Relaxed surfaces of InLuSe2 (R-3m)

Miller indices refer to the conventional cell with roughly a = 4.1 Å, c = 22.6 Å. A slab's termination, or an adsorbate's site, needn't be the most stable one. Unless it was free, the lattice is the bulk crystal's, which may come from another functional.

A (0001) slab (4 In, 4 Lu and 8 Se atoms), relaxed in r2SCAN+rVV10:
16
Lattice="4.0179 0 0 0 6.9591 0 0 0 30.6326" pbc="T T F"
In 0 0.101 8.001
Se 2.009 5.823 9.844
Se 0 2.305 9.887
Lu 2.009 1.176 11.447
Lu 0 4.619 11.439
Se 2.009 3.504 13.014
Se 0 6.932 13.031
In 2.009 5.794 15.158
In 0 2.325 15.474
Se 2.009 1.187 17.602
Se 0 4.615 17.619
Lu 2.009 3.5 19.194
Lu 0 6.943 19.186
Se 2.009 5.814 20.746
Se 0 2.296 20.788
In 2.009 1.059 22.632

A (0001) slab (2 In, 2 Lu and 4 Se atoms), relaxed in r2SCAN+rVV10 with the first 3 atoms held:
8
Lattice="4.0179 0 0 -2.0089 3.4796 0 0 0 28.3629" pbc="T T F"
Lu 2.009 1.16 11.468
Se 0 0 13.047
In 0 2.32 15.316
In 0 0 7.727
Se 0 2.32 9.798
Se 2.009 1.16 17.176
Lu 0 0 18.967
Se 0 2.32 20.333
